Relaxed point defects in HfAgAuTl2Te4 (Pccm)

Each is one defect in a periodic cell, named by the atoms that it adds and removes. Nearby atoms may have rearranged, and its site needn't be the most stable one. Unless it was free, the lattice is the bulk crystal's, which may come from another functional.

One Ag vacancy (Ag7Au8Hf8Te32Tl16), relaxed in r2SCAN:
71
Lattice="12.8796 0 0 -19.3194 -12.4393 0 0 0 -14.8774" pbc="T T T"
Tl -5.019 -11.024 -14.863
Tl 5.019 -1.415 -14.863
Tl -1.374 -7.726 -14.831
Tl 1.374 -4.713 -14.831
Tl -11.62 -10.993 -14.688
Tl -1.26 -1.447 -14.688
Te -11.289 -7.708 -12.865
Te -1.59 -4.731 -12.865
Te -14.533 -10.977 -12.838
Te -7.963 -10.872 -12.777
Te -4.91 -7.786 -12.796
Te 4.91 -4.653 -12.796
Te 7.963 -1.568 -12.777
Te 1.654 -1.462 -12.838
Au -12.91 -9.344 -11.316
Au 0.03 -3.095 -11.316
Ag -3.22 -6.262 -11.158
Hf 0 -6.22 -11.174
Ag 3.22 -6.177 -11.158
Hf 0.065 0 -11.158
Hf 6.375 0 -11.158
Ag 9.66 0 -11.158
Hf -6.44 -6.22 -11.142
Au -6.409 -9.344 -11
Au 6.409 -3.095 -11
Te -4.786 -10.977 -9.478
Te -11.356 -10.872 -9.539
Te -1.53 -7.786 -9.52
Te -8.03 -7.708 -9.451
Te -4.85 -4.731 -9.451
Te 1.53 -4.653 -9.52
Te -1.524 -1.568 -9.539
Te 4.786 -1.462 -9.478
Tl -7.699 -10.993 -7.628
Tl 7.699 -1.447 -7.628
Tl -14.3 -11.024 -7.453
Tl -5.066 -7.726 -7.485
Tl 5.066 -4.713 -7.485
Tl 1.421 -1.415 -7.453
Tl -11.499 -7.679 -7.402
Tl -1.381 -4.761 -7.402
Te -11.317 -10.944 -5.43
Te -4.883 -10.88 -5.363
Te -7.983 -7.767 -5.378
Te -1.576 -7.724 -5.419
Te -4.897 -4.672 -5.378
Te 1.576 -4.715 -5.419
Te 4.883 -1.559 -5.363
Te -1.563 -1.495 -5.43
Au -12.862 -9.329 -3.796
Au -0.018 -3.111 -3.796
Ag -9.66 -6.244 -3.719
Hf -6.44 -6.22 -3.712
Ag -3.22 -6.195 -3.719
Hf 0 -6.22 -3.727
Ag 3.22 0 -3.719
Hf 6.445 0 -3.719
Ag 9.66 0 -3.719
Hf 12.874 0 -3.719
Au -6.458 -9.329 -3.643
Au 6.458 -3.111 -3.643
Te -14.436 -10.88 -2.076
Te -11.337 -7.767 -2.06
Te -1.543 -4.672 -2.06
Te 1.557 -1.559 -2.076
Te -8.003 -10.944 -2.009
Te -4.864 -7.724 -2.02
Te 4.864 -4.715 -2.02
Te 8.003 -1.495 -2.009
Tl -7.821 -7.679 -0.037
Tl -5.059 -4.761 -0.037
